Relaxed surfaces of Nb4N5 (I4/m)

Miller indices refer to the conventional cell with roughly a = 6.9 Å, c = 4.3 Å. A slab's termination, or an adsorbate's site, needn't be the most stable one. Unless it was free, the lattice is the bulk crystal's, which may come from another functional.

A (001) slab with S added as an adsorbate (20 N, 16 Nb and 1 S atoms), relaxed in RPBE with the first 18 atoms held:
37
Lattice="6.9253 0 0 0 6.9253 0 0 0 21.2508" pbc="T T F"
N 0 0 5.917
N 4.138 1.293 6.061
N 1.293 2.787 6.061
N 5.632 4.138 6.061
N 2.787 5.632 6.061
Nb 2.072 0.839 6.254
Nb 6.087 2.072 6.254
Nb 0.839 4.853 6.254
Nb 4.853 6.087 6.254
Nb 4.156 1.514 8.244
Nb 1.514 2.77 8.244
Nb 5.412 4.156 8.244
Nb 2.77 5.412 8.244
N 2.132 0.644 8.286
N 6.281 2.132 8.286
N 3.463 3.463 8.303
N 0.644 4.793 8.286
N 4.793 6.281 8.286
Nb 6.129 1.919 10.425
Nb 4.924 6.229 10.419
N 6.912 0.024 10.458
Nb 2.03 0.698 10.5
N 4.104 1.307 10.453
N 1.29 2.808 10.51
N 5.547 4.117 10.477
Nb 0.657 5.02 10.539
N 2.793 5.558 10.451
N 6.19 2.175 12.547
Nb 1.438 2.697 12.486
Nb 5.569 4.227 12.482
Nb 2.631 5.486 12.487
N 4.691 6.159 12.526
N 2.199 0.704 12.616
N 0.623 4.76 12.712
N 3.389 3.467 12.821
Nb 4.187 1.421 13.087
S 4.312 1.279 15.266

A (001) slab with S added as an adsorbate (20 N, 16 Nb and 1 S atoms), relaxed in RPBE with the first 18 atoms held:
37
Lattice="6.9253 0 0 0 6.9253 0 0 0 21.2508" pbc="T T F"
N 0 0 5.917
N 4.138 1.293 6.061
N 1.293 2.787 6.061
N 5.632 4.138 6.061
N 2.787 5.632 6.061
Nb 2.072 0.839 6.254
Nb 6.087 2.072 6.254
Nb 0.839 4.853 6.254
Nb 4.853 6.087 6.254
Nb 4.156 1.514 8.244
Nb 1.514 2.77 8.244
Nb 5.412 4.156 8.244
Nb 2.77 5.412 8.244
N 2.132 0.644 8.286
N 6.281 2.132 8.286
N 3.463 3.463 8.303
N 0.644 4.793 8.286
N 4.793 6.281 8.286
N 0.005 0.003 10.431
Nb 1.973 0.683 10.5
N 4.116 1.329 10.475
Nb 6.231 1.947 10.492
N 1.341 2.816 10.467
N 5.607 4.11 10.48
Nb 0.698 4.977 10.494
N 2.829 5.59 10.464
Nb 4.983 6.222 10.506
Nb 4.382 1.35 12.544
Nb 1.322 2.58 12.489
Nb 5.585 4.359 12.546
Nb 2.557 5.631 12.501
N 2.16 0.709 12.695
N 6.268 2.137 12.662
N 3.466 3.474 12.683
N 0.694 4.753 12.717
N 4.745 6.24 12.714
S 3.939 3.285 14.406

A (001) slab (20 N and 16 Nb atoms), relaxed in RPBE with the first 18 atoms held:
36
Lattice="6.9253 0 0 0 6.9253 0 0 0 21.2508" pbc="T T F"
N 0 0 5.917
N 4.138 1.293 6.061
N 1.293 2.787 6.061
N 5.632 4.138 6.061
N 2.787 5.632 6.061
Nb 2.072 0.839 6.254
Nb 6.087 2.072 6.254
Nb 0.839 4.853 6.254
Nb 4.853 6.087 6.254
Nb 4.156 1.514 8.244
Nb 1.514 2.77 8.244
Nb 5.412 4.156 8.244
Nb 2.77 5.412 8.244
N 2.132 0.644 8.286
N 6.281 2.132 8.286
N 3.463 3.463 8.303
N 0.644 4.793 8.286
N 4.793 6.281 8.286
N 6.925 0 10.446
Nb 1.947 0.692 10.505
N 4.108 1.33 10.465
Nb 6.233 1.949 10.506
N 1.331 2.819 10.465
N 5.595 4.108 10.466
Nb 0.693 4.978 10.505
N 2.818 5.595 10.464
Nb 4.976 6.233 10.506
Nb 4.298 1.392 12.496
Nb 1.395 2.631 12.495
Nb 5.53 4.295 12.496
Nb 2.627 5.535 12.495
N 2.17 0.675 12.688
N 6.25 2.168 12.687
N 0.675 4.756 12.687
N 4.755 6.249 12.689
N 3.463 3.462 12.832
